Relaxed structures from a DFT study of atomic F adsorbed on Si-terminated C49-TiSi2(021) (axes a < c < b)

They can include metastable forms and reference structures, such as a clean host or a free molecule. Learned potentials proposed many of the starting structures, and made any amorphous part.

A slab (FSi60Ti30), relaxed in rev-vdW-DF2 with the first 50 atoms held:
91
Lattice="11.7086 0 0 -1.6479 11.592 0 0 0 22.5" pbc="T T F"
Si 1.822 2.099 6
Si 10.859 4.418 6
Si 8.188 6.736 6
Si 5.517 9.055 6
Si 2.845 11.373 6
Si 8.806 2.053 6.371
Si 6.135 4.371 6.371
Si 3.464 6.689 6.371
Si 0.793 9.008 6.371
Si 9.83 11.326 6.371
Ti 7.108 0.096 7.026
Ti 4.437 2.414 7.026
Ti 1.766 4.732 7.026
Ti -0.906 7.051 7.026
Ti 8.132 9.369 7.026
Ti 11.299 2.226 7.299
Ti 8.627 4.544 7.299
Ti 5.956 6.863 7.299
Ti 3.285 9.181 7.299
Ti 0.614 11.499 7.299
Si 9.6 0.269 7.954
Si 6.929 2.587 7.954
Si 4.258 4.906 7.954
Si 1.586 7.224 7.954
Si -1.085 9.543 7.954
Si 4.876 0.222 8.325
Si 2.205 2.541 8.325
Si -0.466 4.859 8.325
Si 8.571 7.177 8.325
Si 5.9 9.496 8.325
Si 0.732 0.844 9.162
Si 9.77 3.162 9.162
Si 7.098 5.481 9.162
Si 4.427 7.799 9.162
Si 1.756 10.117 9.162
Si 7.717 0.797 9.533
Si 5.045 3.115 9.533
Si 2.374 5.434 9.533
Si -0.297 7.752 9.533
Si 8.74 10.07 9.533
Ti 3.347 1.158 10.188
Ti 0.676 3.477 10.188
Ti 9.713 5.795 10.188
Ti 7.042 8.114 10.188
Ti 4.371 10.432 10.188
Ti 10.209 0.97 10.46
Ti 7.538 3.289 10.46
Ti 4.866 5.607 10.46
Ti 2.195 7.926 10.46
Ti -0.476 10.244 10.46
Si 5.856 1.332 11.123
Si 3.18 3.664 11.123
Si 0.494 5.985 11.124
Si 9.534 8.288 11.136
Si 6.864 10.605 11.136
Si 1.109 1.278 11.493
Si 10.171 3.637 11.508
Si 7.508 5.958 11.514
Si 4.842 8.272 11.514
Si 2.17 10.582 11.508
Si 8.7 1.94 12.323
Si 6.035 4.261 12.328
Si 3.37 6.574 12.328
Si 0.696 8.887 12.323
Si 9.713 11.192 12.329
Si 3.962 1.809 12.771
Si 1.233 4.177 12.771
Si 10.281 6.454 12.812
Si 7.612 8.771 12.813
Si 4.943 11.087 12.812
Ti 11.223 2.175 13.336
Ti 8.568 4.484 13.328
Ti 5.899 6.796 13.342
Ti 3.234 9.114 13.328
Ti 0.574 11.418 13.336
Ti 6.456 2.038 13.611
Ti 3.777 4.352 13.641
Ti 1.109 6.679 13.611
Ti 10.151 8.991 13.615
Ti 7.473 11.316 13.615
Si 2 2.304 14.149
Si 4.791 0.116 14.37
Si -0.56 4.759 14.37
Si 8.482 7.072 14.371
Si 5.809 9.393 14.371
Si 8.878 2.145 14.643
Si 6.224 4.453 14.643
Si 3.533 6.789 14.643
Si 0.874 9.092 14.643
Si 9.897 11.403 14.649
F 2.8 3.225 15.356

A slab (FSi60Ti30), relaxed in rev-vdW-DF2 with the first 50 atoms held:
91
Lattice="11.7086 0 0 -1.6479 11.592 0 0 0 22.5" pbc="T T F"
Si 1.822 2.099 6
Si 10.859 4.418 6
Si 8.188 6.736 6
Si 5.517 9.055 6
Si 2.845 11.373 6
Si 8.806 2.053 6.371
Si 6.135 4.371 6.371
Si 3.464 6.689 6.371
Si 0.793 9.008 6.371
Si 9.83 11.326 6.371
Ti 7.108 0.096 7.026
Ti 4.437 2.414 7.026
Ti 1.766 4.732 7.026
Ti -0.906 7.051 7.026
Ti 8.132 9.369 7.026
Ti 11.299 2.226 7.299
Ti 8.627 4.544 7.299
Ti 5.956 6.863 7.299
Ti 3.285 9.181 7.299
Ti 0.614 11.499 7.299
Si 9.6 0.269 7.954
Si 6.929 2.587 7.954
Si 4.258 4.906 7.954
Si 1.586 7.224 7.954
Si -1.085 9.543 7.954
Si 4.876 0.222 8.325
Si 2.205 2.541 8.325
Si -0.466 4.859 8.325
Si 8.571 7.177 8.325
Si 5.9 9.496 8.325
Si 0.732 0.844 9.162
Si 9.77 3.162 9.162
Si 7.098 5.481 9.162
Si 4.427 7.799 9.162
Si 1.756 10.117 9.162
Si 7.717 0.797 9.533
Si 5.045 3.115 9.533
Si 2.374 5.434 9.533
Si -0.297 7.752 9.533
Si 8.74 10.07 9.533
Ti 3.347 1.158 10.188
Ti 0.676 3.477 10.188
Ti 9.713 5.795 10.188
Ti 7.042 8.114 10.188
Ti 4.371 10.432 10.188
Ti 10.209 0.97 10.46
Ti 7.538 3.289 10.46
Ti 4.866 5.607 10.46
Ti 2.195 7.926 10.46
Ti -0.476 10.244 10.46
Si 5.839 1.333 11.136
Si 3.17 3.65 11.136
Si 0.514 5.968 11.123
Si 9.546 8.3 11.123
Si 6.86 10.622 11.123
Si 1.147 1.316 11.514
Si 10.183 3.626 11.508
Si 7.475 5.914 11.492
Si 4.828 8.274 11.508
Si 2.165 10.594 11.514
Si 8.71 1.932 12.323
Si 6.019 4.237 12.329
Si 3.358 6.577 12.323
Si 0.692 8.898 12.328
Si 9.735 11.211 12.328
Si 3.917 1.815 12.811
Si 1.248 4.131 12.812
Si 10.328 6.445 12.772
Si 7.599 8.814 12.772
Si 4.938 11.091 12.812
Ti 11.248 2.158 13.328
Ti 8.587 4.462 13.336
Ti 5.881 6.812 13.337
Ti 3.225 9.121 13.328
Ti 0.556 11.433 13.341
Ti 6.456 2.036 13.616
Ti 3.778 4.36 13.616
Ti 1.114 6.675 13.611
Ti 10.143 8.989 13.639
Ti 7.475 11.315 13.611
Si 8.365 6.941 14.149
Si 4.785 0.118 14.371
Si 2.114 2.436 14.37
Si -0.551 4.751 14.371
Si 5.805 9.396 14.37
Si 8.887 2.136 14.643
Si 6.202 4.448 14.65
Si 3.536 6.781 14.643
Si 0.881 9.089 14.642
Si 9.898 11.425 14.642
F 9.165 7.864 15.356
